Relaxed structures: F-43m ZnSe(100) on I-42d MgGeP2(001)

2 cells of ZnSe(100) on 1 of MgGeP2(001), with [001] along [100]; the film is strained by +1.8% and +1.8% in the plane and −2.0% along its normal. The learned potential PET-MAD placed the film on the substrate, for up to three pairs of terminations. DFT then relaxed up to 6 Å on each side of the interface, with the rest of the substrate held and the rest of the film rigid, and the same atoms of each slab alone.

The interface (7 Ge, 7 Mg, 14 P, 14 Se and 14 Zn atoms), relaxed in r2SCAN+rVV10:
56
Lattice="5.7457 0 0 0 5.7457 0 0 0 51.84" pbc="T T F"
P 1.785 5.027 6.805
Mg 2.581 3.058 8.096
Ge 0.434 5.415 8.448
P 4.481 4.212 9.484
P 1.267 1.479 9.588
Mg 2.942 0.008 10.832
Ge 5.731 2.866 10.946
P 4.308 1.596 12.246
P 1.465 4.161 12.197
Mg 0 0 13.547
Ge 2.873 2.873 13.547
P 1.61 1.436 14.87
P 4.136 4.309 14.87
Ge 2.873 0 16.194
Mg 0 2.873 16.194
P 4.309 1.263 17.517
P 1.436 4.483 17.517
Ge 0 0 18.84
Mg 2.873 2.873 18.84
P 1.25 1.448 20.161
P 4.493 4.299 20.158
Mg 2.872 5.744 21.433
Ge 5.741 2.874 21.511
P 4.279 1.581 22.799
P 1.462 4.165 22.796
Mg 0.033 0.03 24.131
Ge 2.807 2.798 24.122
P 1.546 1.473 25.502
Se 4.214 4.26 25.527
Zn 0.144 2.826 26.786
Zn 2.844 0.131 26.868
Se 4.401 1.462 28.218
Se 1.451 4.361 28.216
Zn 0.048 0.033 29.63
Zn 2.929 2.916 29.558
Se 1.502 1.484 30.968
Se 4.349 4.338 30.974
Zn 2.927 0.04 32.348
Zn 0.054 2.913 32.348
Se 4.363 1.476 33.731
Se 1.49 4.349 33.731
Zn 0.054 0.04 35.115
Zn 2.927 2.913 35.115
Se 1.49 1.476 36.498
Se 4.363 4.349 36.498
Zn 2.927 0.04 37.881
Zn 0.054 2.913 37.881
Se 4.363 1.476 39.264
Se 1.49 4.349 39.264
Zn 0.036 0.054 40.641
Zn 2.94 2.895 40.64
Se 1.49 1.474 42.043
Se 4.362 4.346 42.043
Zn 0.415 3.268 43.325
Zn 2.566 5.42 43.323
Se 1.478 4.358 45.035

The strained slab of F-43m ZnSe(100) alone (14 Se and 14 Zn atoms), relaxed in r2SCAN+rVV10:
28
Lattice="5.7457 0 0 0 5.7457 0 0 0 33.6" pbc="T T F"
Se 4.353 4.345 6.87
Zn 5.428 3.293 8.597
Zn 3.301 5.42 8.597
Se 4.364 1.481 9.881
Se 1.49 4.355 9.88
Zn 0.074 0.064 11.277
Zn 2.905 2.896 11.275
Se 4.364 4.351 12.641
Se 1.492 1.479 12.668
Zn 2.929 0.043 14.032
Zn 0.056 2.916 14.032
Se 4.366 1.479 15.415
Se 1.493 4.352 15.415
Zn 0.056 0.043 16.798
Zn 2.929 2.916 16.798
Se 1.493 1.479 18.181
Se 4.366 4.352 18.181
Zn 2.929 0.043 19.564
Zn 0.056 2.916 19.564
Se 4.366 1.479 20.948
Se 1.493 4.352 20.948
Zn 0.039 0.057 22.324
Zn 2.943 2.898 22.323
Se 1.493 1.477 23.727
Se 4.365 4.349 23.726
Zn 0.417 3.271 25.008
Zn 2.569 5.423 25.007
Se 1.481 4.361 26.719

The interface (7 Ge, 7 Mg, 14 P, 14 Se and 14 Zn atoms), relaxed in r2SCAN+rVV10:
56
Lattice="5.7457 0 0 0 5.7457 0 0 0 50.4" pbc="T T F"
P 1.785 5.027 6.672
Mg 2.581 3.058 7.962
Ge 0.434 5.415 8.315
P 4.481 4.212 9.35
P 1.267 1.479 9.455
Mg 2.942 0.008 10.699
Ge 5.731 2.866 10.813
P 4.308 1.596 12.112
P 1.465 4.161 12.064
Mg 0 0 13.413
Ge 2.873 2.873 13.413
P 1.61 1.436 14.737
P 4.136 4.309 14.737
Ge 2.873 0 16.06
Mg 0 2.873 16.06
P 4.309 1.263 17.384
P 1.436 4.483 17.384
Ge 0 0 18.707
Mg 2.873 2.873 18.707
P 1.296 1.429 20.024
P 4.461 4.304 20.032
Ge 0.012 2.866 21.32
Mg 2.823 5.694 21.402
P 4.366 1.555 22.647
P 1.33 4.116 22.785
Ge 3.018 2.941 23.913
Mg 0.045 0.15 24.267
P 2.151 1.158 25.217
Zn 3.288 4.705 25.593
Se 5.169 5.367 26.945
Se 2.325 2.468 27.106
Zn 0.544 3.697 28.301
Zn 3.655 0.857 28.432
Se 2.144 5.112 29.683
Se 5.04 2.29 29.825
Zn 0.77 0.814 31.123
Zn 3.571 3.744 31.136
Se 2.167 2.28 32.508
Se 5.04 5.153 32.508
Zn 3.604 0.843 33.891
Zn 0.731 3.716 33.891
Se 5.04 2.28 35.274
Se 2.167 5.153 35.274
Zn 0.731 0.843 36.657
Zn 3.604 3.716 36.657
Se 2.167 2.28 38.041
Se 5.04 5.153 38.041
Zn 3.604 0.843 39.424
Zn 0.731 3.716 39.424
Se 5.045 2.288 40.807
Se 2.157 5.149 40.809
Zn 0.727 0.846 42.207
Zn 3.599 3.716 42.207
Se 2.316 2.129 43.642
Se 4.886 5.304 43.639
Zn 0.722 3.71 43.738

The strained slab of F-43m ZnSe(100) alone (14 Se and 14 Zn atoms), relaxed in r2SCAN+rVV10:
28
Lattice="5.7457 0 0 0 5.7457 0 0 0 30.24" pbc="T T F"
Zn 3.601 3.711 6.658
Se 2.013 2.124 6.76
Se 5.188 5.298 6.759
Zn 3.6 0.838 8.19
Zn 0.725 3.71 8.191
Se 5.027 2.281 9.595
Se 2.175 5.136 9.594
Zn 0.731 0.837 10.965
Zn 3.603 3.711 10.983
Se 2.168 2.272 12.352
Se 5.041 5.145 12.352
Zn 3.605 0.836 13.735
Zn 0.732 3.709 13.735
Se 5.041 2.272 15.118
Se 2.168 5.145 15.118
Zn 0.732 0.836 16.502
Zn 3.605 3.709 16.502
Se 2.168 2.272 17.885
Se 5.041 5.145 17.885
Zn 3.605 0.836 19.268
Zn 0.732 3.709 19.268
Se 5.046 2.281 20.651
Se 2.158 5.141 20.653
Zn 0.728 0.839 22.051
Zn 3.6 3.709 22.051
Se 2.317 2.122 23.486
Se 4.887 5.296 23.483
Zn 0.723 3.703 23.582
